Relaxed structures from a DFT study of gaseous MoSF2; name: difluorosulfidomolybdenum

They can include metastable forms and fragments. An ion may have rearranged or come apart. Learned potentials proposed many of the starting structures.

The neutral form of MoSF2 (2 F, 1 Mo and 1 S atoms, triplet), relaxed in ωB97X-D3(BJ):
4
pbc="F F F"
Mo 0.009 -0.023 0.038
S -0.395 1.023 -1.707
F -1.295 -0.197 1.36
F 1.681 -0.803 0.309

The cation of MoSF2 (2 F, 1 Mo and 1 S atoms, charge +1, doublet), relaxed in ωB97X-D3(BJ):
4
pbc="F F F"
Mo 0.216 0.059 0.258
S -0.153 1.209 -1.365
F -1.195 0.123 1.355
F 1.133 -1.392 -0.248

The anion of MoSF2 (2 F, 1 Mo and 1 S atoms, charge -1, quartet), relaxed in ωB97X-D3(BJ):
4
pbc="F F F"
Mo 0.015 -0.049 0.071
S -0.401 1.065 -1.753
F -1.378 -0.177 1.402
F 1.764 -0.84 0.28
